Relaxed point defects in MoTe2As2 (P3m1)

Each is one defect in a periodic cell, named by the atoms that it adds and removes. Nearby atoms may have rearranged, and its site needn't be the most stable one. Unless it was free, the lattice is the bulk crystal's, which may come from another functional.

One interstitial Mo atom (As24Mo13Te24, charge -5, atomic moments summing to 0.9 μB), loosely relaxed in r2SCAN+rVV10:
61
Lattice="0 0 11.746 10.692 6.173 0 0 12.346 0" pbc="T T T"
Mo 1.791 3.022 0.004
Mo 5.443 3.392 0.02
Mo 6.922 6.044 0.02
Mo 3.833 6.081 0.025
Mo 5.306 9.251 0.048
Mo 1.801 9.53 0.032
Mo 8.981 9.516 0.009
Mo 0.324 12.213 0.028
Mo 3.307 12.246 0.028
Mo 7.44 12.246 0.024
Mo 10.491 12.194 0.017
Mo 8.925 15.402 0.006
Te 1.816 5.147 1.713
Te 8.957 5.187 1.718
Te 0.062 8.197 1.737
Te 7.194 8.226 1.728
Te 5.377 11.401 1.714
Te 3.657 14.41 1.728
Te 3.503 8.205 1.776
Te 10.668 8.174 1.754
Te 7.126 14.392 1.755
Te 5.393 5.181 2.057
Te 1.816 11.321 2.078
Te 8.955 11.297 2.051
As 3.464 6.182 5
As 5.287 9.274 4.959
As 7.04 12.365 4.984
As 1.69 2.996 5.127
As 0.001 6.181 5.106
As 5.305 15.404 5.082
As 8.922 15.513 5.096
As 7.214 6.192 5.155
As 8.939 9.171 5.17
As 1.72 9.316 5.285
As 3.432 12.344 5.26
As 10.613 6.161 5.522
As 5.287 7.212 6.337
As 7.078 10.306 6.341
As 3.508 4.129 6.391
As 8.837 13.382 6.378
As 7.095 4.106 6.466
As 1.785 7.159 6.528
As 3.631 10.25 6.543
As 10.682 10.307 6.504
As 5.35 13.365 6.491
As 1.922 1.189 6.888
As 8.56 7.388 6.946
As 10.594 16.233 6.86
Mo 10.573 6.212 7.947
Te 5.374 5.176 9.732
Te 1.854 11.295 9.702
Te 8.939 11.317 9.725
Te 3.519 8.207 10.04
Te 10.674 8.157 10.013
Te 7.115 14.378 10.028
Te 1.82 5.155 10.063
Te 8.972 5.2 10.065
Te 0.071 8.187 10.052
Te 7.153 8.24 10.094
Te 5.375 11.385 10.095
Te 3.671 14.406 10.059

One interstitial As atom (As25Mo12Te24, charge +1), loosely relaxed in r2SCAN+rVV10:
61
Lattice="0 0 11.746 10.692 6.173 0 0 12.346 0" pbc="T T T"
As 1.78 1.032 0.04
Mo 5.395 3.117 0.009
Mo 1.783 3.42 0.016
Mo 10.412 6.013 0.024
Mo 7.142 6.138 0.01
Mo 0.034 6.195 0.011
Mo 3.534 6.202 0.009
Mo 1.787 9.194 0.014
Mo 5.383 9.278 0.012
Mo 8.849 9.302 0.014
Mo 3.846 12.184 0.02
Mo 7.139 12.309 0.009
Mo 8.883 15.466 0.01
Te 3.666 2.12 1.828
Te 5.33 5.167 1.797
Te 3.597 8.236 1.807
Te 7.116 8.204 1.806
Te 10.579 8.3 1.821
Te 1.782 11.189 1.824
Te 8.929 11.348 1.809
Te 7.137 14.383 1.797
Te 10.662 14.411 1.804
Te 8.808 5.088 1.918
Te 1.785 5.279 1.912
Te 5.462 11.255 1.908
As 1.776 3.076 5.122
As 5.33 3.081 5.118
As 3.569 6.17 5.15
As 7.101 6.166 5.143
As 10.69 6.173 5.107
As 5.335 9.24 5.134
As 1.77 9.259 5.081
As 8.905 9.252 5.079
As 3.55 12.349 5.117
As 10.669 12.35 5.14
As 7.127 12.355 5.145
As 8.89 15.416 5.142
As 3.558 4.101 6.505
As 7.108 4.103 6.507
As 1.776 7.221 6.486
As 5.343 7.202 6.537
As 8.915 7.21 6.474
As 0.008 10.288 6.475
As 3.541 10.285 6.476
As 7.141 10.274 6.48
As 10.676 10.27 6.48
As 1.774 13.369 6.501
As 5.33 13.376 6.5
As 8.905 13.373 6.536
Te 8.825 5.098 9.86
Te 1.78 5.266 9.863
Te 5.449 11.257 9.867
Te 3.648 2.106 9.964
Te 5.331 5.164 9.972
Te 3.591 8.239 9.966
Te 7.121 8.205 9.968
Te 10.594 8.282 9.975
Te 1.777 11.213 9.972
Te 8.929 11.34 9.964
Te 7.137 14.384 9.972
Te 10.665 14.415 9.969

One interstitial As atom (As25Mo12Te24, charge +3), loosely relaxed in r2SCAN+rVV10:
61
Lattice="0 0 11.746 10.692 6.173 0 0 12.346 0" pbc="T T T"
Mo 1.834 3.097 0.093
Mo 0.004 6.157 0.075
Mo 3.568 6.179 0.084
Mo 7.111 6.211 0.089
Mo 1.77 9.216 0.084
Mo 5.338 9.264 0.072
Mo 8.862 9.271 0.084
Mo 7.137 12.344 0.085
Mo 3.594 12.382 0.091
Mo 5.37 15.443 0.091
Mo 8.935 15.394 0.091
Mo 10.685 18.51 0.151
Te 1.789 5.149 1.883
Te 5.346 5.155 1.882
Te 0.005 8.201 1.888
Te 3.564 8.227 1.879
Te 7.106 8.245 1.888
Te 10.691 8.269 1.868
Te 1.815 11.295 1.871
Te 5.353 11.315 1.879
Te 8.908 11.316 1.882
Te 3.586 14.414 1.898
Te 7.139 14.393 1.885
Te 8.872 17.466 1.876
As 10.67 18.504 4.577
As 1.775 3.205 5.094
As 7.009 6.117 5.135
As 1.872 9.195 5.147
As 8.895 9.381 5.142
As 3.659 12.286 5.11
As 8.802 15.365 5.128
As 5.311 3.069 5.179
As 3.557 6.194 5.237
As 5.389 9.232 5.25
As 7.135 12.335 5.24
As 10.685 12.402 5.237
As 1.663 0.969 6.115
As 9.02 7.137 6.144
As 10.683 16.59 6.158
As 7.101 4.099 6.547
As 0.012 4.129 6.551
As 3.544 4.098 6.576
As 1.783 7.227 6.636
As 5.362 7.184 6.638
As 3.577 10.292 6.563
As 7.152 10.283 6.642
As 5.32 13.375 6.585
As 8.903 13.402 6.631
As 0.021 0.038 8.021
Te 3.594 2.074 10.031
Te 1.795 5.143 10.042
Te 5.347 5.151 10.047
Te 3.56 8.225 10.036
Te 7.108 8.238 10.018
Te 5.351 11.326 10.044
Te 8.904 11.316 10.037
Te 7.137 14.397 10.047
Te 10.689 14.38 10.021
Te 0.007 2.054 10.125
Te 1.785 11.322 10.115
Te 8.908 17.487 10.087

One interstitial As atom (As25Mo12Te24, charge -1), loosely relaxed in r2SCAN+rVV10:
61
Lattice="0 0 11.746 10.692 6.173 0 0 12.346 0" pbc="T T T"
As 0.029 2.046 1.075
Te 3.51 2.083 1.719
Te 1.79 5.085 1.715
Te 5.385 5.158 1.712
Te 8.968 5.191 1.714
Te 0.014 8.196 1.714
Te 7.2 8.27 1.68
Te 8.92 11.248 1.684
Te 5.348 11.325 1.692
Te 1.747 11.37 1.723
Te 3.597 8.24 1.765
Te 7.131 14.391 1.767
Te 10.199 8.575 3.52
As 5.289 3.111 5.139
As 1.73 9.236 5.096
As 3.52 12.354 5.103
As 8.936 15.424 5.135
As 3.561 6.088 5.206
As 5.401 9.25 5.199
As 7.134 12.257 5.21
As 7.17 6.216 5.258
As 10.669 12.246 5.317
As 10.637 18.48 5.33
As 1.794 3.139 5.428
As 8.867 9.276 5.841
As 3.53 10.275 6.446
As 1.809 7.228 6.526
As 5.325 13.373 6.467
As 7.128 16.414 6.494
As 5.31 7.193 6.563
As 0.016 10.129 6.636
As 1.816 13.313 6.627
As 8.871 13.408 6.556
As 3.7 4.138 6.734
As 6.913 10.379 6.829
As 0.106 4.186 6.949
As 8.885 7.038 6.868
Te 0.032 2.05 9.775
Te 1.834 5.223 9.841
Te 7.083 8.21 9.813
Te 1.848 11.266 9.83
Te 8.916 11.392 9.813
Te 3.643 14.386 9.829
Te 8.885 17.423 9.847
Te 5.362 5.141 9.943
Te 0.015 8.234 9.944
Te 3.566 8.236 9.893
Te 5.339 11.335 9.928
Te 7.135 14.42 9.892
Mo 1.881 3.132 11.542
Mo 8.867 9.299 11.515
Mo 0.027 12.257 11.552
Mo 0.023 6.127 11.67
Mo 3.562 6.203 11.699
Mo 7.184 6.194 11.663
Mo 5.351 9.233 11.666
Mo 1.828 9.283 11.707
Mo 3.527 12.38 11.679
Mo 7.166 12.38 11.668
Mo 5.359 15.398 11.699
Mo 8.892 15.439 11.711

One interstitial As atom (As25Mo12Te24, charge -3), loosely relaxed in r2SCAN+rVV10:
61
Lattice="0 0 11.746 10.692 6.173 0 0 12.346 0" pbc="T T T"
Mo 3.563 6.062 0.047
Mo 7.068 12.378 0.05
Mo 0.166 0.122 0.122
Mo 1.701 3.164 0.051
Mo 5.329 3.237 0.064
Mo 6.718 6.192 0.127
Mo 5.379 9.338 0.053
Mo 1.681 9.363 0.078
Mo 8.969 9.378 0.056
Mo 3.573 12.273 0.087
Mo 10.658 12.442 0.076
Mo 8.873 15.401 0.123
Te 3.533 2.085 1.783
Te 8.817 5.272 1.789
Te 3.555 8.218 1.753
Te 7.148 8.284 1.834
Te 8.879 11.405 1.844
Te 1.734 5.191 1.856
Te 10.677 8.345 1.884
Te 1.811 11.345 1.938
Te 5.355 11.318 1.885
Te 7.039 14.429 1.861
Te 10.662 14.462 1.906
Te 5.201 5.138 2.036
As 0.026 0.185 4.813
As 2.034 9.116 4.819
As 8.734 15.415 4.883
As 8.971 9.293 5.05
As 3.683 12.366 5.019
As 1.891 3.144 5.14
As 0.104 6.149 5.074
As 5.478 9.185 5.138
As 7.159 12.312 5.102
As 5.412 15.458 5.138
As 3.686 6.15 5.322
As 7.227 6.119 5.383
As 0.111 10.275 5.794
As 1.827 13.319 6.342
As 3.61 10.276 6.35
As 8.99 13.422 6.358
As 0.038 4.116 6.47
As 1.808 7.287 6.483
As 7.241 10.274 6.491
As 5.409 13.397 6.472
As 3.674 4.044 6.613
As 9.168 7.109 6.606
As 5.447 7.242 6.694
As 7.464 16.409 6.774
As 9.824 17.065 7.953
Te 5.258 5.161 9.875
Te 1.709 5.199 9.994
Te 10.677 8.281 10.002
Te 5.322 11.331 9.974
Te 1.782 11.361 9.99
Te 8.887 11.409 10.007
Te 7.095 14.466 10.038
Te 10.631 14.489 10.02
Te 3.536 2.067 10.092
Te 3.52 8.245 10.091
Te 7.143 8.254 10.064
Te 8.796 5.312 10.376

One interstitial As atom (As25Mo12Te24, charge +2, atomic moments summing to 0.6 μB), relaxed in r2SCAN+rVV10:
61
Lattice="0 0 11.746 10.692 6.173 0 0 12.346 0" pbc="T T T"
Mo 1.79 3.085 0.094
Mo 5.337 3.084 0.099
Mo 3.542 6.17 0.087
Mo 7.065 6.186 0.124
Mo 1.753 9.212 0.095
Mo 5.317 9.254 0.079
Mo 8.853 9.262 0.095
Mo 7.111 12.33 0.086
Mo 10.672 12.326 0.08
Mo 3.565 12.356 0.092
Mo 8.887 15.374 0.123
Mo 10.654 6.155 0.165
Te 3.552 2.051 1.89
Te 1.762 5.146 1.877
Te 5.302 5.136 1.899
Te 8.844 5.107 1.907
Te 3.546 8.216 1.886
Te 7.086 8.24 1.899
Te 10.666 8.26 1.88
Te 1.791 11.284 1.878
Te 5.336 11.301 1.876
Te 8.887 11.312 1.887
Te 7.097 14.371 1.898
Te 10.676 14.365 1.899
As 0.073 0.042 4.578
As 1.827 3.248 4.997
As 3.727 12.303 5.004
As 7.053 6.137 5.147
As 1.925 9.191 5.13
As 8.922 9.418 5.132
As 8.842 15.386 5.143
As 5.362 3.094 5.174
As 0.031 6.245 5.243
As 3.609 6.209 5.253
As 5.429 9.248 5.253
As 7.18 12.364 5.256
As 1.78 1.028 6.116
As 9.075 7.158 6.125
As 0.046 10.449 6.127
As 0.078 4.123 6.513
As 3.566 4.094 6.548
As 3.609 10.346 6.517
As 1.828 7.242 6.638
As 7.192 10.306 6.646
As 5.331 13.387 6.552
As 8.952 13.422 6.649
As 7.143 16.466 6.563
As 5.409 7.208 6.655
As 10.587 6.113 7.968
Te 3.557 2.057 10.042
Te 1.766 5.134 10.044
Te 3.536 8.22 10.042
Te 7.09 8.215 10.042
Te 5.326 11.311 10.043
Te 8.885 11.303 10.042
Te 10.657 14.382 10.042
Te 5.318 5.136 10.054
Te 8.852 5.113 10.146
Te 10.658 8.205 10.114
Te 1.741 11.304 10.113
Te 7.104 14.387 10.053

One interstitial As atom (As25Mo12Te24, charge -2, atomic moments summing to 0.9 μB), loosely relaxed in r2SCAN+rVV10:
61
Lattice="0 0 11.746 10.692 6.173 0 0 12.346 0" pbc="T T T"
Mo 1.709 3.157 0.048
Mo 3.502 6.129 0.049
Mo 7.064 12.417 0.05
Mo 5.324 3.172 0.065
Mo 6.823 6.259 0.144
Mo 1.712 9.331 0.079
Mo 5.352 9.329 0.057
Mo 8.871 9.358 0.062
Mo 3.57 12.311 0.086
Mo 0.153 12.396 0.124
Mo 10.673 12.421 0.082
Mo 8.868 15.406 0.128
Te 3.517 2.087 1.806
Te 8.837 5.256 1.819
Te 3.553 8.233 1.787
Te 10.647 8.322 1.85
Te 8.864 11.404 1.836
Te 1.729 5.175 1.865
Te 7.103 8.32 1.885
Te 1.826 11.328 1.934
Te 5.349 11.341 1.874
Te 7.043 14.435 1.876
Te 10.666 14.451 1.903
Te 5.205 5.147 1.953
As 0.048 0.193 4.806
As 2.049 9.127 4.844
As 8.746 15.4 4.865
As 3.689 12.362 5.036
As 1.901 3.141 5.143
As 0.109 6.144 5.067
As 8.971 9.295 5.069
As 7.168 12.307 5.112
As 5.422 15.461 5.119
As 5.474 9.206 5.188
As 3.697 6.148 5.288
As 7.236 6.127 5.342
As 0.111 10.278 5.774
As 3.602 10.291 6.394
As 1.834 13.323 6.352
As 9.002 13.423 6.353
As 0.051 4.118 6.473
As 1.824 7.269 6.469
As 7.254 10.286 6.524
As 5.42 13.408 6.468
As 3.691 4.055 6.596
As 9.167 7.114 6.579
As 5.454 7.221 6.673
As 7.459 16.412 6.727
As 9.855 17.034 7.926
Te 1.701 5.189 9.987
Te 5.264 5.176 9.972
Te 7.101 8.276 10.033
Te 10.639 8.255 10.038
Te 1.792 11.346 9.99
Te 5.318 11.35 9.988
Te 8.877 11.403 10.024
Te 7.103 14.477 10.024
Te 10.632 14.476 10.026
Te 3.522 2.068 10.067
Te 3.518 8.26 10.066
Te 8.804 5.284 10.341

One interstitial Te atom (As24Mo12Te25, charge +2), relaxed in r2SCAN+rVV10:
61
Lattice="0 0 11.746 10.692 6.173 0 0 12.346 0" pbc="T T T"
Te 3.789 14.531 1.537
Te 0.139 2.158 1.627
Te 1.939 11.384 1.632
Te 1.899 5.158 1.709
Te 5.485 5.189 1.697
Te 0.093 8.253 1.749
Te 5.419 11.408 1.707
Te 7.238 14.499 1.701
Te 9.045 17.565 1.728
Te 3.656 8.236 1.758
Te 7.197 8.297 1.752
Te 8.961 11.393 1.759
Te 1.9 1.115 3.886
As 3.391 6.029 5.019
As 5.14 9.185 4.995
As 10.524 12.218 5.009
As 6.916 12.282 5.017
As 7.052 6.079 5.134
As 8.793 15.415 5.15
As 5.158 2.981 5.199
As 8.773 9.073 5.238
As 1.543 9.241 5.252
As 1.587 2.892 5.898
As 3.295 12.282 5.893
As 10.493 18.403 5.906
As 1.616 7.053 6.407
As 5.174 7.121 6.367
As 6.908 10.222 6.391
As 8.748 13.266 6.381
As 6.977 4.032 6.525
As 3.46 9.963 6.64
As 10.351 10.363 6.641
As 3.545 4.157 6.652
As 5.369 13.34 6.652
As 8.507 7.17 6.838
As 10.461 16.134 6.857
As 1.544 0.891 7.418
Te 5.489 5.28 9.838
Te 3.732 14.497 9.801
Te 7.317 14.457 9.832
Te 0.042 2.155 9.907
Te 1.881 5.24 9.865
Te 0.122 8.237 9.922
Te 3.669 8.27 9.894
Te 7.196 8.332 9.92
Te 1.89 11.301 9.904
Te 5.479 11.351 9.869
Te 8.997 11.385 9.895
Te 9.019 17.551 9.886
Mo 1.929 3.175 11.586
Mo 0.11 12.405 11.648
Mo 3.711 12.425 11.589
Mo 5.558 15.551 11.561
Mo 0.087 6.192 11.708
Mo 3.684 6.222 11.673
Mo 7.255 6.26 11.681
Mo 1.9 9.243 11.703
Mo 5.409 9.319 11.708
Mo 8.954 9.367 11.704
Mo 7.232 12.427 11.673
Mo 9.046 15.495 11.68

One interstitial Te atom (As24Mo12Te25, charge +4), loosely relaxed in r2SCAN+rVV10:
61
Lattice="0 0 11.746 10.692 6.173 0 0 12.346 0" pbc="T T T"
Mo 1.755 3.055 0.132
Mo 5.296 3.074 0.149
Mo 3.497 6.132 0.147
Mo 5.246 9.243 0.139
Mo 7.057 12.302 0.141
Mo 10.61 12.29 0.134
Mo 3.557 12.362 0.141
Mo 10.562 6.137 0.228
Mo 6.979 6.168 0.228
Mo 1.689 9.129 0.17
Mo 8.785 9.239 0.156
Mo 8.837 15.34 0.217
Te 3.512 2.041 1.937
Te 1.705 5.1 1.912
Te 3.5 8.17 1.94
Te 10.608 8.252 1.909
Te 1.742 11.253 1.893
Te 5.277 11.286 1.929
Te 8.825 11.291 1.935
Te 5.225 5.098 1.98
Te 8.78 5.086 1.988
Te 7.013 8.235 1.97
Te 7.029 14.331 1.961
Te 10.615 14.308 1.979
As 0.131 0.124 4.438
As 1.921 3.316 4.854
As 3.808 12.367 4.891
As 2.034 9.208 5.005
As 8.988 9.458 5.043
As 7.11 6.174 5.079
As 8.863 15.397 5.062
As 0.095 6.289 5.192
As 3.687 6.285 5.218
As 5.496 9.294 5.22
As 7.273 12.384 5.239
As 5.463 15.497 5.175
As 1.888 1.117 5.919
As 0.13 10.439 5.873
As 9.117 7.216 6.018
As 0.16 4.147 6.406
As 3.654 10.412 6.424
As 3.614 4.155 6.455
As 7.255 4.193 6.544
As 5.4 13.406 6.478
As 1.887 7.297 6.579
As 5.489 7.256 6.617
As 7.27 10.326 6.609
As 9.03 13.466 6.612
Te 0.086 12.144 7.977
Te 3.535 2.051 10.071
Te 1.719 5.115 10.088
Te 5.281 5.129 10.106
Te 3.487 8.179 10.095
Te 7.022 8.186 10.116
Te 5.291 11.286 10.076
Te 8.83 11.276 10.087
Te 10.588 14.349 10.102
Te 7.077 14.372 10.113
Te 10.595 8.193 10.163
Te 8.736 5.077 10.258
Te 1.699 11.248 10.262

One interstitial Te atom (As24Mo12Te25, charge -2), relaxed in r2SCAN+rVV10:
61
Lattice="0 0 11.746 10.692 6.173 0 0 12.346 0" pbc="T T T"
Mo 3.567 6.186 0.024
Mo 7.101 6.184 0.014
Mo 5.357 9.247 0.021
Mo 7.141 12.347 0.026
Mo 10.68 12.366 0.017
Mo 8.899 15.417 0.015
Mo 1.768 3.107 0.087
Mo 5.374 3.109 0.084
Mo 10.687 6.177 0.082
Mo 1.773 9.238 0.088
Mo 8.884 9.268 0.09
Mo 3.578 12.328 0.088
Te 8.853 5.119 1.793
Te 1.772 5.211 1.806
Te 5.339 5.171 1.849
Te 3.581 8.226 1.845
Te 7.107 8.212 1.85
Te 5.402 11.283 1.812
Te 8.915 11.341 1.845
Te 7.144 14.394 1.849
Te 10.66 14.4 1.846
Te 3.58 2.07 1.864
Te 10.672 8.237 1.876
Te 1.774 11.303 1.873
As 1.75 1.025 4.808
As 1.822 3.673 4.822
As 3.998 12.087 4.796
As 10.167 18.169 4.861
As 8.922 9.229 5.217
As 5.367 3.104 5.323
As 1.758 9.248 5.283
As 5.362 9.17 5.307
As 7.204 12.362 5.317
As 10.632 12.412 5.341
As 3.609 6.221 5.386
As 7.057 6.178 5.441
As 8.881 15.373 5.46
As 0.106 4.066 6.497
As 3.586 10.4 6.508
As 5.234 13.297 6.54
As 3.464 4.037 6.596
As 9.039 7.155 6.567
As 7.166 10.268 6.604
As 0.027 10.4 6.62
As 1.781 7.218 6.687
As 7.108 4.106 6.786
As 5.323 7.255 6.844
As 8.888 13.316 6.839
Te 1.873 1.091 7.386
Te 1.773 5.129 9.995
Te 5.328 5.132 9.99
Te 8.922 5.16 10.001
Te 7.145 8.239 9.987
Te 0.006 8.25 9.986
Te 3.54 8.25 10.001
Te 5.332 11.322 9.996
Te 8.909 11.29 9.998
Te 7.102 14.402 9.993
Te 3.581 2.069 10.085
Te 10.668 8.243 10.058
Te 1.78 11.297 10.06

One interstitial Te atom (As24Mo12Te25, charge -4), loosely relaxed in r2SCAN+rVV10:
61
Lattice="0 0 11.746 10.692 6.173 0 0 12.346 0" pbc="T T T"
Mo 3.707 5.975 0.116
Mo 6.933 6.218 0.136
Mo 5.403 9.261 0.08
Mo 8.897 9.289 0.066
Mo 1.633 9.412 0.072
Mo 7.284 12.186 0.073
Mo 0.212 12.275 0.104
Mo 10.617 12.302 0.111
Mo 8.9 15.317 0.09
Mo 1.681 3.091 0.179
Mo 5.483 3.355 0.18
Mo 3.368 11.967 0.165
Te 3.496 8.217 1.735
Te 8.892 5.135 1.775
Te 3.612 14.299 1.837
Te 7.13 14.28 1.836
Te 1.776 5.154 1.903
Te 10.612 8.158 1.878
Te 7.131 8.259 1.893
Te 5.391 11.281 1.873
Te 10.673 14.373 1.883
Te 8.961 11.238 1.958
Te 5.378 5.199 2.118
Te 1.713 11.225 2.114
As 1.603 2.975 4.653
As 5.523 15.314 4.681
As 3.539 6.477 4.781
As 10.601 6.138 5.004
As 7.207 12.276 5.025
As 8.946 15.423 5.046
As 0.014 6.226 5.079
As 7.172 6.231 5.056
As 5.356 9.32 5.13
As 3.58 12.346 5.116
As 8.861 9.239 5.154
As 1.784 9.285 5.211
As 3.569 4.158 5.578
As 1.737 1.118 6.345
As 0.113 4.091 6.332
As 7.061 4.095 6.302
As 5.311 7.18 6.389
As 5.406 13.473 6.386
As 1.842 7.149 6.49
As 8.944 7.18 6.529
As 7.139 10.329 6.543
As 8.911 13.38 6.459
As 10.646 16.512 6.495
As 3.592 10.33 6.566
Te 3.54 3.095 7.945
Te 5.41 5.169 9.924
Te 1.765 11.277 9.854
Te 8.973 11.256 9.943
Te 7.113 8.21 10.025
Te 10.656 14.356 10.029
Te 0.02 2.016 10.067
Te 1.763 5.121 10.125
Te 5.348 11.294 10.07
Te 7.075 14.333 10.103
Te 8.885 5.154 10.181
Te 3.498 8.172 10.151
Te 3.655 14.262 10.53

One interstitial Te atom (As24Mo12Te25, charge +1, atomic moments summing to 0.7 μB), relaxed in r2SCAN+rVV10:
61
Lattice="0 0 11.746 10.692 6.173 0 0 12.346 0" pbc="T T T"
Te 3.567 2.135 1.464
Te 1.76 5.146 1.734
Te 5.35 5.139 1.727
Te 8.928 5.191 1.722
Te 3.555 8.22 1.704
Te 10.687 8.271 1.732
Te 1.777 11.323 1.666
Te 5.334 11.33 1.675
Te 8.872 11.37 1.729
Te 7.123 14.448 1.72
Te 0.013 8.259 1.758
Te 7.097 8.25 1.765
Te 3.541 13.072 4.022
As 3.497 6.074 5.045
As 7.078 6.099 5.042
As 10.598 12.304 5.026
As 8.821 9.265 5.091
As 8.815 15.44 5.138
As 1.758 9.309 5.184
As 5.209 9.318 5.174
As 0.04 12.349 5.31
As 1.736 2.924 5.377
As 6.952 12.369 5.355
As 5.281 15.293 5.43
As 1.709 7.136 6.39
As 5.288 7.148 6.383
As 3.505 12.31 6.425
As 8.784 7.203 6.459
As 10.53 10.342 6.516
As 8.926 13.377 6.498
As 3.488 4.152 6.625
As 7.146 4.185 6.6
As 7.07 10.208 6.554
As 10.602 16.388 6.558
As 3.49 9.914 6.865
As 1.434 1.114 7.064
As 5.571 13.485 7.115
Te 5.367 5.213 9.848
Te 3.557 2.106 9.863
Te 1.753 5.21 9.854
Te 8.909 5.181 9.921
Te 3.567 8.208 9.924
Te 7.128 8.25 9.894
Te 10.598 8.288 9.888
Te 1.748 11.31 9.854
Te 5.371 11.306 9.857
Te 8.907 11.342 9.922
Te 10.689 14.412 9.889
Te 7.216 14.454 9.873
Mo 1.692 3.165 11.607
Mo 5.435 3.165 11.591
Mo 3.562 12.315 11.594
Mo 0.009 0.058 11.658
Mo 3.562 6.134 11.682
Mo 0.006 6.213 11.698
Mo 7.111 6.215 11.694
Mo 1.762 9.262 11.66
Mo 5.362 9.265 11.671
Mo 8.87 9.285 11.72
Mo 7.112 12.404 11.657
Mo 8.946 15.457 11.701

Mo in place of one As atom (As23Mo13Te24, charge +1), relaxed in r2SCAN+rVV10:
60
Lattice="0 0 11.746 10.692 6.173 0 0 12.346 0" pbc="T T T"
Mo 1.837 3.065 0.142
Mo 0.018 6.18 0.104
Mo 3.595 6.168 0.084
Mo 5.367 9.243 0.116
Mo 7.145 12.317 0.085
Mo 5.344 15.406 0.11
Mo 8.95 15.395 0.142
Mo 7.147 6.137 0.171
Mo 1.793 9.225 0.156
Mo 8.949 9.25 0.178
Mo 3.595 12.347 0.16
Mo 0.008 12.336 0.278
Te 5.315 5.106 1.901
Te 1.818 5.172 1.884
Te 0.022 8.194 1.938
Te 3.604 8.189 1.905
Te 7.138 8.214 1.921
Te 5.399 11.292 1.905
Te 8.921 11.349 1.897
Te 3.606 14.395 1.942
Te 7.116 14.353 1.886
Te 0.09 2.124 1.999
Te 1.857 11.27 1.99
Te 8.873 17.382 1.992
Mo 10.683 18.498 3.82
As 1.796 3.253 4.955
As 6.797 6.076 5.037
As 8.944 7.19 4.979
As 1.843 9.192 5.011
As 8.832 9.607 5.031
As 3.699 12.336 4.992
As 8.786 15.359 4.993
As 5.357 9.262 5.229
As 10.665 12.392 5.243
As 5.324 3.104 5.261
As 3.519 6.221 5.327
As 7.096 12.377 5.347
As 1.523 0.906 5.69
As 10.668 16.764 5.77
As 3.497 10.35 6.441
As 0.039 4.069 6.488
As 7.197 16.49 6.518
As 3.478 4.085 6.591
As 1.721 7.309 6.613
As 5.24 13.387 6.622
As 8.925 13.476 6.619
As 5.361 7.242 6.653
As 7.113 10.267 6.655
Te 1.797 5.121 10.068
Te 5.39 5.127 10.069
Te 0.027 8.234 10.069
Te 3.576 8.238 10.065
Te 7.181 8.197 10.116
Te 5.34 11.293 10.068
Te 8.941 11.273 10.069
Te 3.568 14.367 10.07
Te 7.151 14.393 10.069
Te 8.965 17.494 10.148
Te 0.023 2.001 10.154
Te 1.758 11.324 10.164

Mo in place of one As atom (As23Mo13Te24, charge -1, atomic moments summing to 1.8 μB), loosely relaxed in r2SCAN+rVV10:
60
Lattice="0 0 11.746 10.692 6.173 0 0 12.346 0" pbc="T T T"
Mo 1.776 3.066 0.138
Mo 5.324 3.076 0.112
Mo 3.559 6.174 0.097
Mo 7.128 6.164 0.129
Mo 10.681 6.168 0.106
Mo 1.777 9.275 0.13
Mo 5.351 9.251 0.104
Mo 8.921 9.252 0.129
Mo 7.122 12.34 0.097
Mo 3.542 12.352 0.137
Mo 10.686 12.358 0.105
Mo 8.906 15.438 0.13
Te 3.556 2.053 1.927
Te 5.32 5.136 1.896
Te 8.912 5.146 1.942
Te 1.777 5.159 1.89
Te 3.57 8.223 1.893
Te 7.129 8.229 1.905
Te 5.352 11.306 1.893
Te 8.904 11.328 1.894
Te 7.107 14.387 1.893
Te 10.691 14.407 1.909
Te 0.008 2.014 1.972
Te 1.747 11.348 1.973
Mo 10.663 6.171 4.16
As 1.802 3.18 5.004
As 7.066 6.168 5.001
As 1.85 9.193 5.029
As 8.88 9.355 5.035
As 3.651 12.322 5.008
As 8.868 15.389 4.991
As 5.344 3.092 5.148
As 0.014 6.206 5.177
As 3.561 6.19 5.225
As 5.386 9.259 5.184
As 7.129 12.343 5.224
As 1.584 0.919 5.973
As 9.122 7.099 5.984
As 0.014 10.53 5.974
As 0.012 4.088 6.443
As 7.186 4.149 6.42
As 3.544 10.313 6.444
As 3.547 4.082 6.521
As 5.407 7.197 6.537
As 5.303 13.386 6.524
As 8.933 13.436 6.526
As 1.785 7.248 6.559
As 7.166 10.278 6.565
Te 3.536 2.042 10.074
Te 1.768 5.129 10.072
Te 5.343 5.135 10.067
Te 8.899 5.138 10.067
Te 3.553 8.238 10.067
Te 7.143 8.219 10.074
Te 10.689 8.221 10.071
Te 1.77 11.321 10.071
Te 5.325 11.313 10.07
Te 8.91 11.307 10.067
Te 7.119 14.407 10.069
Te 10.688 14.424 10.073
